Relaxed point defects in Ga7BN8 (Cm)

Each is one defect in a periodic cell, named by the atoms that it adds and removes. Nearby atoms may have rearranged, and its site needn't be the most stable one. Unless it was free, the lattice is the bulk crystal's, which may come from another functional.

Pd in place of one Ga atom (B4Ga27N32Pd, charge +3, atomic moments summing to 1.7 μB), loosely relaxed in r2SCAN:
64
Lattice="-5.0464 6.2154 5.3808 5.0464 6.2154 -5.3808 -5.0805 6.2154 -5.3913" pbc="T T T"
N -1.974 10.65 -7.995
Ga 0 10.805 -8.037
N -1.9 14.122 -7.893
B -2.655 9.307 -7.673
Ga 2.539 9.248 -7.105
N 0.623 9.296 -7.101
Ga -2.526 12.39 -7.139
Ga -4.881 9.328 -5.431
N -1.813 12.354 -5.386
Ga -4.918 15.502 -5.404
Ga 0.141 9.267 -5.296
N 0.827 7.727 -4.483
N -4.401 10.887 -4.47
N -4.437 13.922 -4.471
Ga -2.499 13.93 -4.477
N -4.427 17.084 -4.451
N -4.607 7.724 -4.442
Ga 2.727 7.775 -4.436
N 0.697 10.847 -4.399
Pd -2.607 7.461 -4.286
N -1.598 9.25 -4.34
Ga -2.523 11.026 -4.259
N -1.468 8.675 -3.149
Ga 0.024 4.694 -2.658
Ga 0.319 7.865 -2.696
Ga -5.011 13.973 -2.656
Ga -4.99 7.741 -2.565
Ga -4.996 10.869 -2.632
Ga 0.109 10.931 -2.587
N -1.92 13.85 -2.571
N -7.011 14.191 -2.65
N -1.964 4.798 -2.519
N -6.935 10.706 -2.528
N -1.875 11.252 -2.461
N 0.962 3.114 -1.868
N 0.644 6.251 -1.794
N -4.316 9.309 -1.773
N 1.008 9.377 -1.754
N -4.126 12.439 -1.813
Ga -7.52 12.46 -1.787
B -2.472 12.504 -1.753
N -4.126 6.104 -1.748
B -7.519 9.342 -1.721
Ga -2.474 9.587 -1.731
B -2.659 5.752 -1.542
N -1.991 6.132 -0.22
N -7.013 9.287 -0.174
N -1.951 12.429 -0.172
N -6.747 12.292 -0.056
N -1.73 3.108 -0.004
Ga -4.948 6.161 0.038
Ga -0.025 6.191 -0.031
Ga -5.08 9.301 -0.021
N -1.766 9.283 -0.033
Ga -4.819 12.41 -0.023
Ga -0.033 12.364 -0.032
Ga -2.523 7.75 0.8
N -4.429 7.762 0.906
Ga -7.551 10.833 0.92
N -4.406 10.814 0.925
Ga -2.483 10.847 0.855
Ga -2.433 4.563 1.001
Ga -5.01 7.749 2.726
N -4.307 6.266 3.644

Pd in place of one Ga atom (B4Ga27N32Pd, charge -3), loosely relaxed in r2SCAN:
64
Lattice="-5.0464 6.2154 5.3808 5.0464 6.2154 -5.3808 -5.0805 6.2154 -5.3913" pbc="T T T"
N -1.91 10.754 -8.07
Ga 0.061 10.849 -8.018
N -1.897 14.149 -7.893
B -2.484 9.37 -7.24
N 0.701 9.297 -7.132
Ga -2.458 12.41 -7.134
N -1.927 9.537 -5.853
N -1.728 6.22 -5.386
Ga -4.862 9.276 -5.381
Ga -4.924 15.518 -5.404
Ga -0.08 9.247 -5.342
N -1.794 12.409 -5.349
N -4.411 13.936 -4.465
Ga -2.477 13.94 -4.456
N -4.39 17.088 -4.46
N -4.578 7.697 -4.446
N 0.793 7.74 -4.449
Ga 2.703 7.772 -4.439
Ga -2.467 10.798 -4.427
N 0.649 10.807 -4.432
N -4.414 10.889 -4.448
Pd -2.178 8.244 -4.182
Ga 0.043 7.738 -2.666
Ga 0.074 4.651 -2.636
Ga -4.942 7.74 -2.634
Ga -4.985 10.854 -2.627
Ga 0.058 10.864 -2.619
N -1.891 13.828 -2.559
Ga -4.992 13.977 -2.638
N -6.96 14.156 -2.633
N -1.893 4.787 -2.541
N -6.964 10.68 -2.537
N -1.892 11.147 -2.515
N -1.833 7.436 -2.246
Ga -2.436 9.287 -1.897
N 0.939 3.101 -1.819
N -4.12 6.166 -1.753
B -7.543 9.307 -1.751
N 0.947 9.304 -1.78
N -4.11 12.427 -1.799
B -2.454 12.439 -1.768
Ga -2.458 3.093 -1.742
B -2.456 6.164 -1.695
N 0.738 6.182 -1.75
N -4.342 9.309 -1.748
Ga -7.494 12.466 -1.716
N -7.027 9.315 -0.165
N -1.936 12.419 -0.217
N -1.958 6.132 -0.089
N -1.745 3.106 0.006
Ga -4.92 6.163 0.011
Ga -0.009 6.179 -0.009
Ga -5.082 9.307 -0.018
N -1.769 9.317 -0.046
Ga -10.107 12.413 -0.02
Ga -4.892 12.426 -0.004
Ga -2.457 10.848 0.842
N -4.395 7.77 0.915
Ga -2.453 7.783 0.873
N -4.385 10.82 0.921
Ga -7.502 10.984 0.927
Ga -2.469 4.573 0.974
Ga -4.962 7.756 2.747
N -4.306 6.207 3.61

Pd in place of one Ga atom (B4Ga27N32Pd, charge -2, atomic moments summing to 0.8 μB), loosely relaxed in r2SCAN:
64
Lattice="-5.0464 6.2154 5.3808 5.0464 6.2154 -5.3808 -5.0805 6.2154 -5.3913" pbc="T T T"
N -1.903 10.755 -8.039
Ga 0.069 10.874 -8.017
N -1.911 14.153 -7.913
N 0.714 9.315 -7.152
B -2.48 9.38 -7.229
Ga -2.453 12.417 -7.127
N -1.944 9.505 -5.808
Ga -5.043 6.239 -5.383
Ga -4.887 9.314 -5.383
Ga -0.058 9.301 -5.401
Ga -4.919 15.541 -5.387
N -1.787 12.422 -5.348
N -4.407 13.954 -4.457
Ga -2.475 13.951 -4.453
N -4.392 17.119 -4.455
N -4.485 7.756 -4.426
N 0.688 7.786 -4.435
Ga 2.618 7.796 -4.431
Ga -2.478 10.839 -4.434
N 0.643 10.822 -4.431
N -4.416 10.906 -4.44
Pd -2.272 8.18 -4.206
Ga 0.077 4.663 -2.629
Ga 0.058 7.732 -2.608
Ga -4.96 7.762 -2.616
Ga -4.989 10.868 -2.619
Ga 0.069 10.88 -2.608
N -1.887 13.822 -2.554
Ga -4.989 13.984 -2.636
N -6.957 14.168 -2.614
N -1.89 4.803 -2.534
N -6.966 10.688 -2.541
N -1.887 11.115 -2.52
N -1.851 7.461 -2.279
N 0.942 3.115 -1.805
Ga -2.453 9.295 -1.842
N 0.945 9.313 -1.772
N -4.101 12.437 -1.788
B -2.455 12.449 -1.766
Ga -2.446 3.099 -1.749
N -4.118 6.188 -1.749
B -2.456 6.176 -1.684
N 0.743 6.187 -1.733
B -7.542 9.32 -1.75
N -4.351 9.324 -1.736
Ga -7.496 12.469 -1.721
N -7.026 9.318 -0.165
N -1.936 12.453 -0.188
N -1.958 6.154 -0.093
N -1.761 3.101 0.018
Ga -4.912 6.192 0.019
Ga -0.009 6.2 0.007
Ga -5.081 9.324 -0.001
N -1.764 9.33 -0.022
N -6.776 12.416 -0.016
Ga -4.905 12.428 -0.004
N -4.39 7.789 0.929
Ga -2.452 7.798 0.896
N -4.376 10.842 0.933
Ga -2.448 10.864 0.867
Ga -7.502 10.98 0.931
Ga -2.468 4.592 0.973
Ga -4.959 7.769 2.756
N -4.309 6.221 3.624

Pd in place of one Ga atom (B4Ga27N32Pd, atomic moments summing to 0.8 μB), loosely relaxed in r2SCAN:
64
Lattice="-5.0464 6.2154 5.3808 5.0464 6.2154 -5.3808 -5.0805 6.2154 -5.3913" pbc="T T T"
N -1.906 10.743 -8.001
Ga 0.067 10.879 -8.015
N -1.911 14.162 -7.937
N 0.718 9.318 -7.16
B -2.495 9.37 -7.227
Ga -2.459 12.43 -7.143
N -1.978 9.425 -5.752
Ga -5.042 6.248 -5.383
Ga -4.895 9.338 -5.4
Ga -0.03 9.34 -5.429
Ga -5.086 12.428 -5.38
N -1.774 12.44 -5.376
Ga -4.901 15.549 -5.374
Ga -2.484 10.919 -4.471
N -4.399 13.959 -4.454
Ga -2.471 13.96 -4.456
N -4.391 7.791 -4.42
N 0.613 7.81 -4.432
Ga 2.576 7.806 -4.436
N 0.649 10.834 -4.438
N -4.406 10.909 -4.442
N -4.395 17.139 -4.45
Pd -2.29 7.972 -4.32
Ga 0.076 4.667 -2.63
Ga 0.08 7.742 -2.58
Ga -4.966 7.763 -2.602
Ga -4.985 10.868 -2.623
Ga 0.082 10.875 -2.613
N -1.89 11.034 -2.557
N -1.891 13.799 -2.559
Ga -4.984 13.984 -2.639
N -6.955 14.169 -2.586
N -1.891 4.809 -2.525
N -6.96 10.709 -2.53
N -1.897 7.472 -2.363
N 0.938 3.116 -1.805
N -4.121 6.192 -1.752
B -7.538 9.335 -1.751
N 0.95 9.32 -1.768
N -4.101 12.431 -1.789
B -2.466 12.436 -1.777
Ga -2.44 3.088 -1.748
B -2.474 6.169 -1.685
N 0.735 6.195 -1.734
N -4.344 9.323 -1.742
Ga -2.459 9.3 -1.737
Ga -7.513 12.47 -1.745
N -7.017 9.337 -0.166
N -1.941 12.455 -0.178
N -1.955 6.175 -0.109
N -1.757 3.092 0.028
Ga -4.896 6.213 0.02
Ga -5.071 9.326 0.004
N -1.746 9.32 0.016
N -6.776 12.409 -0.008
Ga -4.871 12.423 -0.007
N -4.385 7.799 0.936
Ga -2.452 7.796 0.926
N -4.374 10.85 0.934
Ga -2.442 10.86 0.899
Ga -2.459 4.606 0.966
Ga -7.514 10.949 0.958
Ga -4.966 7.768 2.753
N -4.321 6.22 3.627

Pd in place of one Ga atom (B4Ga27N32Pd, charge +2, atomic moments summing to 0.8 μB), loosely relaxed in r2SCAN:
64
Lattice="-5.0464 6.2154 5.3808 5.0464 6.2154 -5.3808 -5.0805 6.2154 -5.3913" pbc="T T T"
Ga 0.069 10.82 -8.029
N -1.891 10.717 -7.943
N -1.987 14.274 -7.938
B -2.469 9.311 -7.134
N 0.739 9.317 -7.123
Ga -2.463 12.412 -7.118
N -1.951 9.334 -5.555
N -1.762 6.225 -5.362
Ga 0.162 6.215 -5.369
Ga -0.003 9.331 -5.383
Ga -4.897 9.364 -5.39
Ga -5.053 12.44 -5.386
N -1.743 12.453 -5.378
Ga -4.902 15.538 -5.376
N -4.356 7.736 -4.46
Ga 2.579 7.817 -4.508
Ga -2.448 10.924 -4.453
Ga -2.385 7.751 -4.432
N 0.668 7.802 -4.437
N -4.376 10.914 -4.442
N 0.683 10.853 -4.437
N -4.39 13.962 -4.443
Ga -2.464 13.968 -4.45
N -4.386 17.125 -4.445
Ga 0.117 4.664 -2.619
Pd -5.038 7.65 -2.611
Ga 0.116 7.786 -2.611
Ga -4.998 10.9 -2.647
Ga 0.084 10.896 -2.616
N -1.888 11.054 -2.55
N -1.881 13.812 -2.553
Ga -4.967 13.984 -2.625
N -1.847 4.836 -2.543
N -1.852 7.596 -2.538
N -6.952 10.741 -2.542
N -6.936 14.175 -2.547
Ga -2.414 3.11 -1.75
N 0.978 3.103 -1.763
N -3.99 6.158 -1.76
N 0.745 6.227 -1.755
N -4.353 9.314 -1.764
Ga -2.413 9.309 -1.756
N 0.961 9.356 -1.765
N -4.098 12.418 -1.77
B -2.461 12.429 -1.766
B -2.373 6.203 -1.747
B -7.549 9.41 -1.744
Ga -7.497 12.462 -1.744
N -1.914 6.218 -0.164
N -7.013 9.35 -0.167
N -1.942 12.436 -0.17
N -1.728 3.119 0.022
Ga -4.871 6.219 0.048
Ga -5.086 9.316 0.029
N -1.749 9.328 0.013
Ga -0.008 12.394 -0.017
Ga -2.43 4.641 0.942
N -4.36 7.806 0.941
Ga -2.427 7.81 0.942
N -4.369 10.839 0.926
Ga -2.442 10.843 0.925
Ga -7.498 10.925 0.941
Ga -4.958 7.773 2.762
N -4.307 6.233 3.639

Tl in place of one Ga atom (B4Ga27N32Tl), loosely relaxed in r2SCAN:
64
Lattice="-5.0464 6.2154 5.3808 5.0464 6.2154 -5.3808 -5.0805 6.2154 -5.3913" pbc="T T T"
N -1.897 10.737 -7.971
Ga 0.078 10.89 -8.016
N -1.944 14.157 -7.925
N 0.717 9.326 -7.166
B -2.473 9.369 -7.177
Ga -2.46 12.427 -7.126
N -1.91 9.483 -5.68
Ga -4.958 9.345 -5.402
Ga 0.014 9.344 -5.413
Ga -5.082 12.425 -5.381
N -1.761 12.456 -5.368
Ga -4.903 15.539 -5.37
Ga 2.6 7.803 -4.454
Ga -2.468 10.945 -4.465
Ga -2.467 13.956 -4.452
N -4.386 17.131 -4.455
N -4.641 7.74 -4.443
Tl -2.465 7.772 -4.41
N 0.641 7.8 -4.442
N -4.397 10.894 -4.447
N 0.658 10.851 -4.436
N -4.398 13.951 -4.449
Ga 0.084 4.666 -2.622
Ga -5.03 7.77 -2.59
Ga 0.124 7.76 -2.59
N -6.955 10.674 -2.572
Ga -4.984 10.864 -2.629
Ga 0.079 10.875 -2.621
N -1.892 11.037 -2.557
N -1.883 13.808 -2.556
Ga -4.983 13.986 -2.631
N -6.952 14.165 -2.552
N -1.886 4.843 -2.546
N -1.825 7.576 -2.329
Ga -2.447 3.107 -1.771
N 0.955 3.114 -1.774
N -4.104 6.222 -1.765
B -7.545 9.315 -1.761
N -4.337 9.318 -1.753
N 0.953 9.33 -1.762
Ga -7.509 12.41 -1.792
N -4.103 12.428 -1.802
B -2.479 12.428 -1.773
B -2.454 6.213 -1.697
N 0.737 6.197 -1.734
Ga -2.448 9.337 -1.699
N -7.011 9.301 -0.181
N -1.981 12.422 -0.198
N -1.949 6.192 -0.121
N -6.74 12.281 -0.088
N -1.796 3.116 -0.003
Ga -4.886 6.221 0.017
Ga -5.066 9.321 0.001
Ga -4.844 12.413 -0.013
Ga -0.043 12.404 -0.023
N -1.744 9.334 0.051
Ga -2.465 4.615 0.947
N -4.373 7.802 0.943
Ga -2.444 7.804 0.944
N -4.372 10.837 0.945
Ga -7.503 10.878 0.923
Ga -2.452 10.852 0.933
Ga -4.955 7.771 2.762
N -4.318 6.214 3.628

Tl in place of one Ga atom (B4Ga27N32Tl, charge +2), loosely relaxed in r2SCAN:
64
Lattice="-5.0464 6.2154 5.3808 5.0464 6.2154 -5.3808 -5.0805 6.2154 -5.3913" pbc="T T T"
Ga 0.001 10.807 -8.086
N -1.927 10.726 -8.027
N -2.05 14.222 -7.963
B -2.463 9.34 -7.185
N 0.761 9.356 -7.186
Ga -2.449 12.439 -7.181
N -1.895 9.46 -5.694
Ga 0.009 9.367 -5.453
Ga -4.868 9.327 -5.413
Ga -4.933 12.428 -5.372
N -1.824 12.475 -5.399
Ga -4.899 15.557 -5.403
N -1.716 6.191 -5.346
N 0.718 7.831 -4.535
Ga 2.647 7.77 -4.541
N -4.353 10.886 -4.451
Ga -2.447 10.917 -4.496
N 0.697 10.88 -4.476
N -4.385 13.989 -4.466
Ga -2.465 14.001 -4.459
N -4.368 17.134 -4.463
N -4.506 7.752 -4.428
Tl -2.28 7.853 -4.015
Ga 0.204 4.645 -2.657
Ga 0.41 7.884 -2.696
Ga -5.21 7.986 -2.705
Ga -4.963 10.941 -2.642
Ga 0.091 10.949 -2.635
N -1.866 11.127 -2.602
N -1.844 13.811 -2.588
Ga -4.964 14.006 -2.645
N -6.926 14.176 -2.595
N -1.767 4.736 -2.5
N -6.932 10.737 -2.516
N -4.461 6.335 -1.897
N 1.001 3.119 -1.791
N 0.705 6.266 -1.794
N -4.348 9.368 -1.784
Ga -2.469 9.442 -1.821
N 0.976 9.437 -1.767
B -2.442 12.449 -1.803
N -4.078 12.469 -1.808
Ga -2.411 3.017 -1.743
N -3.21 6.726 -1.749
B -7.538 9.404 -1.746
Ga -7.484 12.492 -1.715
B -2.154 5.747 -1.492
N -6.993 9.337 -0.178
N -1.92 12.402 -0.233
N -1.788 6.057 -0.082
N -1.739 9.266 -0.093
N -1.724 3.101 0.005
Ga -5.048 9.335 -0.026
Ga -10.098 12.447 -0.028
Ga -4.855 12.43 -0.03
Ga -5.01 6.245 0.132
Ga -2.431 10.824 0.843
N -4.345 7.805 0.909
Ga -2.417 7.771 0.888
N -4.347 10.849 0.901
Ga -7.488 10.908 0.922
Ga -2.42 4.542 1.023
Ga -4.915 7.797 2.749
N -4.285 6.257 3.622

Tl in place of one Ga atom (B4Ga27N32Tl, charge +4), loosely relaxed in r2SCAN:
64
Lattice="-5.0464 6.2154 5.3808 5.0464 6.2154 -5.3808 -5.0805 6.2154 -5.3913" pbc="T T T"
N -1.856 13.662 -8.187
N -1.889 10.568 -7.991
Ga 0.038 10.808 -7.992
B -2.443 9.31 -7.182
N 0.731 9.286 -7.149
Ga -2.419 12.145 -7.102
N -1.949 9.405 -5.646
Ga -0.013 9.333 -5.423
N -1.77 12.458 -5.37
Ga -4.926 15.515 -5.328
N -1.681 6.259 -5.217
N -3.991 7.883 -5.059
Ga 2.756 7.666 -4.643
Ga -2.47 10.891 -4.494
Ga -2.484 13.968 -4.465
N 0.779 7.828 -4.446
N 0.692 10.802 -4.405
N -4.411 10.95 -4.439
N -4.404 13.964 -4.441
N -4.407 17.16 -4.412
N -4.066 7.612 -3.952
Tl -1.624 7.766 -3.552
Ga 0.081 4.774 -2.665
Ga 0.067 10.909 -2.656
Ga 1.195 7.929 -2.573
Ga -4.978 10.879 -2.615
N -1.895 11.094 -2.612
N -1.885 13.802 -2.578
Ga -4.988 13.966 -2.629
N -6.957 14.158 -2.561
N -1.917 4.838 -2.429
N -6.928 10.816 -2.4
Ga -5.129 7.652 -2.24
N 0.945 3.183 -1.872
N 0.752 6.29 -1.75
N -4.358 9.282 -1.754
N -4.097 12.418 -1.814
B -2.486 12.421 -1.846
Ga -2.457 3.019 -1.735
Ga -2.472 9.476 -1.746
N -4.103 6.073 -1.642
N 1.089 9.553 -1.629
Ga -7.483 12.612 -1.58
B -2.64 5.768 -1.431
B -7.587 9.889 -1.411
N -1.976 12.321 -0.304
Ga 0.109 3.435 -0.224
Ga -0.136 12.107 -0.211
N -1.973 6.123 -0.116
N -6.995 9.443 -0.096
N -1.708 3.099 0.044
Ga -0.011 6.28 -0.017
N -1.755 9.258 -0.034
Ga -5.055 9.363 0.049
Ga -4.812 12.43 -0.027
Ga -4.921 6.175 0.138
N -4.399 7.809 0.935
Ga -2.482 7.767 0.948
Ga -2.461 10.77 0.94
N -4.358 10.87 0.935
Ga -7.525 11.004 1.045
Ga -2.449 4.559 1.086
Ga -4.974 7.81 2.748
N -4.291 6.258 3.609

Tl in place of one Ga atom (B4Ga27N32Tl, charge -2), loosely relaxed in r2SCAN:
64
Lattice="-5.0464 6.2154 5.3808 5.0464 6.2154 -5.3808 -5.0805 6.2154 -5.3913" pbc="T T T"
N -1.928 10.688 -7.953
Ga 0.046 10.878 -7.983
N -2.286 14.348 -7.98
B -2.66 15.595 -7.276
N 0.698 9.248 -7.179
B -2.486 9.366 -7.175
Ga -2.403 12.53 -7.184
N -1.942 9.382 -5.659
Ga -5.062 6.227 -5.389
N -1.755 6.205 -5.356
Ga -4.904 9.346 -5.431
Ga -0.015 9.321 -5.423
Ga -5.003 12.425 -5.394
N -1.782 12.44 -5.365
Ga -4.906 15.559 -5.329
N -4.276 7.779 -4.681
Ga -2.4 7.819 -4.531
N 0.667 7.788 -4.519
Ga 2.574 7.806 -4.469
Ga -2.459 10.902 -4.463
N 0.627 10.787 -4.353
N -4.382 10.888 -4.442
N -4.382 13.954 -4.446
Ga -2.451 13.969 -4.429
N -4.372 17.144 -4.414
N -1.731 8.028 -2.795
Ga 0.137 7.853 -2.666
Ga 0.152 4.695 -2.624
Tl -5.042 7.495 -2.601
Ga -4.998 10.844 -2.626
Ga 0.002 10.903 -2.579
Ga -5.002 13.942 -2.641
N -6.96 14.13 -2.576
N -1.785 4.744 -2.468
N -6.988 10.734 -2.529
N -1.928 11.143 -2.54
N -1.878 13.795 -2.536
N 0.969 3.133 -1.819
N 0.742 6.262 -1.764
Ga -2.439 9.396 -1.762
N -4.116 12.417 -1.8
B -2.477 12.433 -1.796
Ga -2.465 3.032 -1.741
N -4.314 9.39 -1.691
N 0.875 9.426 -1.703
Ga -7.529 12.441 -1.728
N -3.848 5.655 -1.415
B -2.458 5.654 -1.408
N -1.934 12.425 -0.162
N -1.836 6.124 -0.07
N -1.756 3.106 0.017
N -6.993 9.346 -0.02
Ga -5.073 9.321 0.017
N -1.751 9.309 0.027
Ga -4.881 12.415 -0.016
Ga -4.9 6.166 0.062
N -4.363 7.774 0.939
Ga -2.439 7.771 0.913
Ga -2.436 10.848 0.935
N -4.359 10.858 0.938
Ga -2.484 4.576 1.006
Ga -7.489 10.927 1.003
Ga -4.944 7.781 2.763
N -4.329 6.223 3.613

Tl in place of one Ga atom (B4Ga27N32Tl, charge -1, atomic moments summing to 0.7 μB), loosely relaxed in r2SCAN:
64
Lattice="-5.0464 6.2154 5.3808 5.0464 6.2154 -5.3808 -5.0805 6.2154 -5.3913" pbc="T T T"
N -1.902 10.763 -8.034
Ga 0.072 10.886 -8.022
N -1.938 14.166 -7.898
N 0.725 9.32 -7.18
B -2.459 9.391 -7.215
Ga -2.449 12.42 -7.125
N -1.868 9.559 -5.802
Ga 0.174 6.217 -5.388
Ga -4.949 9.326 -5.396
Ga 0.008 9.329 -5.421
N -1.77 12.455 -5.357
Ga -4.917 15.535 -5.377
Ga -2.464 10.901 -4.473
N -4.405 13.947 -4.459
Ga -2.473 13.957 -4.451
N -4.385 17.122 -4.46
N -4.696 7.712 -4.445
N 0.681 7.8 -4.436
Ga 2.648 7.791 -4.447
Tl -2.463 7.888 -4.352
N 0.652 10.838 -4.43
N -4.401 10.888 -4.448
Ga 0.084 4.662 -2.624
Ga 0.121 7.745 -2.587
Ga -5.018 7.76 -2.591
Ga -4.981 10.86 -2.626
Ga 0.069 10.872 -2.618
N -1.885 13.81 -2.559
Ga -4.988 13.984 -2.641
N -6.952 14.168 -2.584
N -1.882 4.825 -2.537
N -6.955 10.679 -2.545
N -1.898 11.062 -2.549
N -1.779 7.507 -2.212
Ga -2.444 3.102 -1.767
N 0.957 3.112 -1.786
N -4.1 6.204 -1.753
N 0.954 9.329 -1.76
Ga -7.506 12.433 -1.764
N -4.112 12.431 -1.8
B -2.477 12.428 -1.775
B -2.437 6.193 -1.663
N 0.753 6.18 -1.729
B -7.544 9.32 -1.745
N -4.338 9.313 -1.746
Ga -2.439 9.305 -1.75
N -7.018 9.313 -0.163
N -1.982 12.417 -0.224
N -1.957 6.157 -0.079
N -1.796 3.122 0
Ga -4.897 6.207 0.02
Ga -0.009 6.198 0.006
Ga -5.074 9.323 0
N -1.757 9.34 0.03
N -6.769 12.353 -0.049
Ga -0.038 12.394 -0.03
N -4.378 7.798 0.936
Ga -2.446 7.801 0.923
N -4.389 10.845 0.936
Ga -7.504 10.919 0.927
Ga -2.467 10.864 0.891
Ga -2.47 4.599 0.979
Ga -4.956 7.77 2.756
N -4.316 6.215 3.619

Tl in place of one Ga atom (B4Ga27N32Tl, charge +1, atomic moments summing to 0.7 μB), loosely relaxed in r2SCAN:
64
Lattice="-5.0464 6.2154 5.3808 5.0464 6.2154 -5.3808 -5.0805 6.2154 -5.3913" pbc="T T T"
Ga -0.022 10.82 -8.081
N -1.947 10.735 -8.041
N -2.031 14.233 -7.958
B -2.458 9.367 -7.183
N 0.762 9.361 -7.194
Ga -2.46 12.462 -7.174
N -1.888 9.487 -5.719
Ga 0.008 9.372 -5.459
Ga -5.038 6.241 -5.396
Ga -4.859 9.326 -5.405
Ga -4.949 12.426 -5.378
N -1.838 12.482 -5.389
Ga -4.892 15.558 -5.404
N -1.713 6.197 -5.335
N 0.73 7.832 -4.539
Ga 2.645 7.779 -4.518
N -4.349 10.892 -4.453
Ga -2.44 10.921 -4.5
N 0.697 10.871 -4.456
N -4.386 13.987 -4.467
Ga -2.464 13.998 -4.455
N -4.366 17.133 -4.457
N -4.474 7.761 -4.423
Tl -2.24 7.871 -4.003
Ga 0.207 4.654 -2.656
Ga -5.181 7.931 -2.69
Ga 0.307 7.902 -2.705
Ga -4.951 10.924 -2.64
Ga 0.097 10.952 -2.629
N -1.861 11.141 -2.592
N -1.841 13.819 -2.581
Ga -4.961 14.008 -2.647
N -6.922 14.177 -2.598
N -1.754 4.725 -2.492
N -6.924 10.741 -2.511
N -3.234 6.652 -1.881
N 1 3.125 -1.791
N -4.571 6.289 -1.827
N 0.695 6.283 -1.803
N -4.327 9.352 -1.788
Ga -2.435 9.43 -1.843
N 0.983 9.429 -1.766
N -4.074 12.467 -1.809
B -2.432 12.455 -1.802
Ga -2.408 3.02 -1.736
B -7.538 9.395 -1.75
Ga -7.477 12.498 -1.709
B -2.198 5.741 -1.481
N -6.988 9.339 -0.172
N -1.911 12.412 -0.226
N -1.796 6.063 -0.076
N -1.737 9.266 -0.091
N -1.718 3.102 0.013
Ga -5.04 9.324 -0.034
Ga -4.848 12.435 -0.03
Ga -5.002 6.223 0.082
Ga -2.433 10.828 0.836
N -4.348 7.792 0.905
Ga -2.419 7.763 0.886
N -4.351 10.847 0.895
Ga -7.484 10.91 0.935
Ga -2.42 4.548 1.028
Ga -4.909 7.798 2.743
N -4.279 6.262 3.629

Tl in place of one Ga atom (B4Ga27N32Tl, charge +3, atomic moments summing to 0.7 μB), loosely relaxed in r2SCAN:
64
Lattice="-5.0464 6.2154 5.3808 5.0464 6.2154 -5.3808 -5.0805 6.2154 -5.3913" pbc="T T T"
Ga -0.032 10.775 -8.102
N -1.936 10.716 -8.012
N -2.063 14.215 -7.957
B -2.471 9.324 -7.178
N 0.762 9.374 -7.171
Ga -2.435 12.428 -7.162
N -1.892 9.467 -5.676
Ga -4.882 9.348 -5.423
Ga 0.017 9.372 -5.435
Ga -4.933 12.434 -5.358
N -1.809 12.477 -5.389
Ga -4.894 15.561 -5.39
N -1.717 6.181 -5.343
N 0.696 7.832 -4.515
Ga 2.641 7.771 -4.55
Ga -2.454 10.931 -4.487
N 0.707 10.877 -4.462
N -4.384 13.995 -4.452
Ga -2.464 14.001 -4.453
N -4.543 7.764 -4.445
N -4.355 10.889 -4.442
N -4.363 17.145 -4.447
Tl -2.338 7.85 -4.077
Ga 0.228 4.641 -2.656
Ga 0.531 7.878 -2.668
Ga -5.237 8.027 -2.737
Ga -4.963 10.956 -2.633
Ga 0.099 10.95 -2.626
N -1.861 11.13 -2.603
N -1.844 13.807 -2.58
Ga -4.96 14.01 -2.631
N -6.922 14.176 -2.58
N -1.733 4.727 -2.491
N -6.925 10.737 -2.506
N -4.436 6.376 -1.914
N -3.194 6.632 -1.891
N 1.006 3.109 -1.788
N 0.717 6.255 -1.777
N -4.353 9.366 -1.781
Ga -2.487 9.503 -1.786
N -4.077 12.476 -1.795
B -2.445 12.462 -1.795
Ga -2.409 3.017 -1.741
B -7.53 9.422 -1.725
N 0.984 9.451 -1.746
Ga -7.485 12.488 -1.712
B -2.119 5.724 -1.48
N -6.989 9.338 -0.171
N -1.927 12.406 -0.228
N -1.789 6.075 -0.087
N -1.735 9.269 -0.083
N -1.733 3.106 0.01
Ga -5.049 9.331 -0.016
Ga -4.858 12.429 -0.018
Ga -5.002 6.234 0.158
Ga -2.434 10.83 0.848
N -4.332 7.801 0.904
Ga -2.407 7.777 0.91
N -4.344 10.847 0.902
Ga -7.48 10.901 0.933
Ga -2.413 4.55 1.032
Ga -4.913 7.792 2.749
N -4.284 6.257 3.628
Ga -5.028 6.228 5.361

Tl in place of one Ga atom (B4Ga27N32Tl, charge -4), loosely relaxed in r2SCAN:
64
Lattice="-5.0464 6.2154 5.3808 5.0464 6.2154 -5.3808 -5.0805 6.2154 -5.3913" pbc="T T T"
Ga -0.004 10.849 -7.95
N -1.906 10.515 -7.776
N -1.906 14.347 -7.776
Ga -2.431 12.431 -7.34
B -2.464 9.254 -7.074
N 0.729 9.29 -7.122
N -1.961 9.261 -5.497
Ga -4.979 9.258 -5.382
Ga -0.008 9.3 -5.358
Ga -5.06 12.431 -5.38
N -1.802 12.431 -5.448
Ga -4.98 15.604 -5.382
N -2.205 6.215 -5.23
N -4.447 10.832 -4.534
Ga -2.504 10.909 -4.507
N 0.696 10.87 -4.486
N -4.447 14.03 -4.534
Ga -2.504 13.953 -4.507
N -4.492 7.746 -4.379
N -4.492 17.115 -4.379
Ga 2.616 7.586 -4.334
Ga -2.559 7.762 -4.336
N 0.707 7.939 -4.293
N -1.768 10.935 -2.69
Ga 0.147 10.862 -2.663
N -1.768 13.927 -2.69
Ga 0.091 4.639 -2.553
Ga -5.051 7.798 -2.569
Ga 0.092 7.793 -2.554
Ga -4.93 10.925 -2.637
N -3.737 12.431 -2.551
Ga -4.93 13.937 -2.637
N -1.897 4.834 -2.46
N -1.897 7.597 -2.46
N -6.941 10.757 -2.545
N -6.94 14.104 -2.545
B -2.357 12.43 -2.028
N -4.109 6.216 -1.761
N 0.971 3.043 -1.714
Ga -2.429 3.056 -1.715
B -2.475 6.216 -1.701
N 0.735 6.216 -1.732
B -7.511 9.392 -1.694
N -4.317 9.356 -1.741
Ga -2.429 9.375 -1.715
N 0.971 9.388 -1.714
Ga -7.515 12.431 -1.697
N -1.952 12.431 -0.498
Tl -4.959 12.431 -0.241
N -1.936 6.216 -0.135
N -7.007 9.385 -0.116
Ga -4.923 6.216 -0.003
Ga -5.054 9.347 0.023
Ga -0.047 12.431 -0.01
N -1.806 3.018 0.068
N -1.806 9.413 0.068
Ga -2.43 4.592 0.949
N -4.35 7.778 0.896
Ga -2.43 7.84 0.95
Ga -7.605 10.884 1.045
Ga -2.431 11.061 1.047
N -4.339 10.708 1.089
Ga -4.9 7.784 2.718
N -4.333 6.215 3.597
